Relaxed structures from a DFT study of Ge on Si's site next to interstitial H in SiO2 (P3221)

They can include metastable forms, forms that only their symmetry keeps from distorting, and reference structures, such as a clean host or a free molecule. Many lattices were held, and may come from another functional. Learned potentials proposed many of the starting structures, and made any amorphous part.

A supercell with the defect (1 Ge, 1 H, 48 O and 23 Si atoms, charge +1), relaxed in r2SCAN:
73
Lattice="0 -8.5203 -5.416 0 8.5203 -5.416 9.8384 0 -5.416" pbc="T T T"
O 8.145 0.589 -13.823
O 8.718 3.081 -13.264
O 6.314 -1.183 -13.191
Si 9.664 -4.255 -12.647
Si 7.238 0.011 -12.617
Si 9.613 4.237 -12.597
O 8.749 -3.086 -12.01
O 6.288 1.159 -12.002
O 8.683 5.405 -11.996
O 3.291 -0.606 -11.452
O 5.652 3.647 -11.461
O 8.197 -0.567 -11.449
Si 3.79 -1.999 -10.808
Si 8.691 -1.972 -10.845
Si 6.192 2.259 -10.824
Si 8.68 6.521 -10.82
O 7.702 -6.035 -10.214
O 5.255 -1.78 -10.175
O 7.636 2.506 -10.156
O 2.719 2.672 -10.125
O 0.308 1.748 -9.667
O 5.158 1.746 -9.689
O 2.78 -2.489 -9.646
O 7.735 -2.468 -9.644
O 7.721 6.017 -9.617
Si 8.677 -6.545 -9.033
Si 1.3 -2.279 -9.042
Si 6.261 -2.28 -9.017
Si 3.729 2.026 -9.009
Si 8.653 1.99 -9.009
Si 6.27 6.264 -8.973
O 0.769 -3.661 -8.402
O 5.776 -3.699 -8.416
O 3.143 0.648 -8.411
O 8.156 0.583 -8.389
O 5.648 4.882 -8.432
O 3.839 -5.436 -7.919
O 1.326 -1.163 -7.862
O 6.28 -1.188 -7.818
O 3.827 3.126 -7.831
O 8.724 3.104 -7.836
Si 4.799 -4.313 -7.295
Si 2.182 0.052 -7.255
Si 7.223 -0.017 -7.214
Si 4.781 4.269 -7.205
O 3.792 -3.149 -6.743
O 1.455 -7.352 -6.564
O 6.282 1.146 -6.616
O 1.237 1.192 -6.632
O 3.839 5.412 -6.57
O 5.751 3.665 -6.073
O 0.762 -4.853 -6.048
O 8.154 -0.612 -6.032
O 3.09 -0.475 -5.99
O 0.732 3.673 -6.014
Ge 3.848 -1.934 -5.541
Si 1.294 -6.234 -5.409
Si 1.25 2.266 -5.414
Si 6.246 2.261 -5.447
O 0.336 -1.749 -4.791
O 2.739 2.445 -4.821
O 0.328 6.737 -4.819
O 5.316 -1.639 -4.735
H 2.717 -3.746 -4.401
O 2.702 -2.766 -4.274
O 5.228 1.752 -4.303
O 0.276 1.758 -4.233
Si 3.767 1.969 -3.671
Si 1.198 -2.27 -3.556
O 3.288 0.582 -2.997
O 0.717 -3.659 -2.944
O 1.47 -1.153 -2.463
Si 2.381 0.016 -1.791

A supercell with the defect (1 Ge, 1 H, 48 O and 23 Si atoms, charge +1), relaxed in HSE06:
73
Lattice="0 -8.5203 -5.416 0 8.5203 -5.416 9.8384 0 -5.416" pbc="T T T"
O 8.151 0.601 -13.811
O 8.727 3.093 -13.275
O 6.324 -1.174 -13.201
Si 9.671 -4.255 -12.648
Si 7.245 0.011 -12.616
Si 9.62 4.237 -12.598
O 8.759 -3.094 -12.001
O 6.297 1.148 -11.991
O 8.693 5.396 -11.987
O 3.293 -0.62 -11.462
O 8.201 -0.578 -11.458
O 5.658 3.634 -11.471
Si 3.787 -2.006 -10.808
Si 8.688 -1.977 -10.846
Si 6.189 2.252 -10.823
Si 8.677 6.515 -10.82
O 7.686 -6.036 -10.201
O 5.241 -1.78 -10.162
O 7.622 2.505 -10.144
O 2.706 2.668 -10.117
O 2.769 -2.491 -9.657
O 7.722 -2.469 -9.657
O 0.294 1.75 -9.678
O 5.144 1.747 -9.7
O 7.706 6.018 -9.631
Si 8.672 -6.538 -9.032
Si 1.298 -2.274 -9.042
Si 6.259 -2.275 -9.018
Si 3.725 2.032 -9.01
Si 8.649 1.997 -9.009
Si 6.266 6.269 -8.973
O 0.774 -3.65 -8.393
O 5.783 -3.688 -8.406
O 8.163 0.595 -8.379
O 3.149 0.66 -8.4
O 5.655 4.892 -8.419
O 3.847 -5.423 -7.929
O 1.339 -1.155 -7.872
O 6.292 -1.18 -7.828
O 3.833 3.137 -7.844
O 8.732 3.114 -7.846
Si 4.808 -4.312 -7.295
Si 2.192 0.052 -7.253
Si 7.232 -0.018 -7.215
Si 4.787 4.267 -7.206
O 3.811 -3.153 -6.728
O 1.46 -7.363 -6.553
O 6.292 1.133 -6.604
O 1.247 1.182 -6.621
O 3.849 5.402 -6.561
O 0.767 -4.866 -6.06
O 5.752 3.65 -6.083
O 8.163 -0.623 -6.044
O 3.098 -0.493 -6.002
O 0.738 3.661 -6.026
Ge 3.845 -1.94 -5.539
Si 1.29 -6.241 -5.409
Si 1.247 2.26 -5.414
Si 6.24 2.253 -5.445
O 0.323 -1.747 -4.78
O 2.725 2.445 -4.809
O 0.315 6.736 -4.807
O 5.294 -1.647 -4.719
H 2.7 -3.741 -4.408
O 2.687 -2.764 -4.29
O 5.212 1.749 -4.314
O 0.262 1.76 -4.245
Si 3.762 1.976 -3.669
Si 1.195 -2.263 -3.555
O 3.29 0.597 -2.984
O 0.723 -3.645 -2.935
O 1.479 -1.144 -2.474
Si 2.386 0.016 -1.79

A supercell with the defect (1 Ge, 1 H, 48 O and 23 Si atoms, charge +1), relaxed in PBEsol:
73
Lattice="0 -8.5203 -5.416 0 8.5203 -5.416 9.8384 0 -5.416" pbc="T T T"
O 8.144 0.565 -13.84
O 6.299 -1.197 -13.175
O 8.701 3.066 -13.246
Si 9.649 -4.251 -12.649
Si 7.229 0.012 -12.617
Si 9.607 4.236 -12.598
O 8.729 -3.067 -12.028
O 6.269 1.174 -12.023
O 8.671 5.421 -12.018
O 3.294 -0.582 -11.431
O 8.192 -0.541 -11.429
O 5.65 3.674 -11.442
Si 3.795 -1.992 -10.805
Si 8.696 -1.96 -10.843
Si 6.192 2.268 -10.826
Si 8.681 6.528 -10.822
O 7.727 -6.027 -10.231
O 5.274 -1.769 -10.187
O 7.65 2.515 -10.17
O 2.728 2.728 -10.117
O 5.163 1.74 -9.681
O 2.795 -2.498 -9.63
O 7.757 -2.473 -9.624
O 0.331 1.737 -9.65
O 7.731 6.003 -9.609
Si 8.683 -6.553 -9.031
Si 1.3 -2.285 -9.042
Si 6.267 -2.287 -9.015
Si 3.728 2.031 -9.002
Si 8.652 1.984 -9.006
Si 6.267 6.257 -8.976
O 5.639 4.861 -8.451
O 0.76 -3.682 -8.422
O 5.78 -3.724 -8.436
O 3.125 0.637 -8.436
O 8.151 0.562 -8.406
O 3.824 -5.453 -7.895
O 1.308 -1.178 -7.843
O 6.261 -1.203 -7.796
O 3.819 3.104 -7.791
O 8.701 3.093 -7.816
Si 4.795 -4.313 -7.297
Si 2.175 0.049 -7.253
Si 7.212 -0.016 -7.213
Si 4.777 4.271 -7.199
O 3.778 -3.133 -6.772
O 1.459 -7.332 -6.575
O 1.223 1.199 -6.635
O 6.264 1.164 -6.636
O 3.824 5.427 -6.585
O 5.76 3.696 -6.051
O 0.754 -4.828 -6.033
O 8.149 -0.588 -6.015
O 3.096 -0.464 -5.98
O 0.73 3.691 -5.997
Ge 3.85 -1.936 -5.547
Si 1.299 -6.217 -5.405
Si 1.254 2.273 -5.408
Si 6.254 2.272 -5.447
O 0.356 -1.737 -4.805
O 2.757 2.46 -4.833
O 0.342 6.75 -4.833
O 5.324 -1.627 -4.747
H 2.713 -3.794 -4.437
O 2.714 -2.798 -4.281
O 5.25 1.747 -4.286
O 0.294 1.752 -4.21
Si 3.774 1.963 -3.67
Si 1.21 -2.286 -3.563
O 0.717 -3.686 -2.964
O 3.29 0.557 -3.017
O 1.469 -1.173 -2.447
Si 2.381 0.016 -1.792

A supercell with the defect (1 Ge, 1 H, 48 O and 23 Si atoms, charge +1), relaxed in RPBE:
73
Lattice="0 -8.5203 -5.416 0 8.5203 -5.416 9.8384 0 -5.416" pbc="T T T"
O 8.136 0.55 -13.854
O 6.283 -1.208 -13.159
O 8.682 3.056 -13.23
Si 9.648 -4.253 -12.647
Si 7.22 0.012 -12.618
Si 9.596 4.234 -12.594
O 8.715 -3.064 -12.038
O 6.255 1.183 -12.035
O 8.655 5.427 -12.021
O 3.282 -0.561 -11.425
O 8.191 -0.527 -11.422
O 5.658 3.692 -11.431
Si 3.793 -1.982 -10.813
Si 8.694 -1.957 -10.845
Si 6.206 2.275 -10.826
Si 8.687 6.536 -10.819
O 7.732 -6.013 -10.238
O 5.283 -1.756 -10.205
O 7.68 2.523 -10.19
O 2.752 2.684 -10.151
O 5.2 1.733 -9.66
O 2.809 -2.507 -9.624
O 7.762 -2.482 -9.618
O 0.337 1.731 -9.638
O 7.758 5.996 -9.588
Si 8.679 -6.557 -9.031
Si 1.307 -2.288 -9.041
Si 6.262 -2.289 -9.02
Si 3.742 2.013 -9.01
Si 8.666 1.975 -9.01
Si 6.28 6.247 -8.97
O 5.643 4.843 -8.461
O 0.766 -3.695 -8.428
O 5.768 -3.735 -8.449
O 8.152 0.546 -8.419
O 3.15 0.607 -8.446
O 3.813 -5.471 -7.874
O 1.302 -1.183 -7.831
O 6.243 -1.206 -7.791
O 3.797 3.099 -7.797
O 8.697 3.082 -7.81
Si 4.787 -4.317 -7.293
Si 2.179 0.053 -7.258
Si 7.206 -0.015 -7.216
Si 4.763 4.269 -7.204
O 3.758 -3.134 -6.773
O 1.226 1.215 -6.655
O 1.414 -7.328 -6.599
O 6.251 1.172 -6.646
O 3.806 5.439 -6.606
O 0.755 -4.815 -6.019
O 8.149 -0.574 -6.007
O 3.108 -0.435 -5.972
O 0.73 3.708 -5.986
O 5.741 3.705 -6.038
Ge 3.872 -1.917 -5.553
Si 1.297 -6.221 -5.408
Si 1.265 2.281 -5.411
Si 6.249 2.275 -5.444
O 0.365 -1.729 -4.815
O 5.363 -1.616 -4.76
O 2.775 2.479 -4.841
O 0.359 6.763 -4.842
H 2.739 -3.751 -4.4
O 5.26 1.729 -4.271
O 2.734 -2.771 -4.242
O 0.318 1.735 -4.204
Si 3.773 1.953 -3.666
Si 1.196 -2.284 -3.554
O 0.706 -3.7 -2.976
O 3.269 0.537 -3.033
O 1.421 -1.179 -2.419
Si 2.354 0.016 -1.793
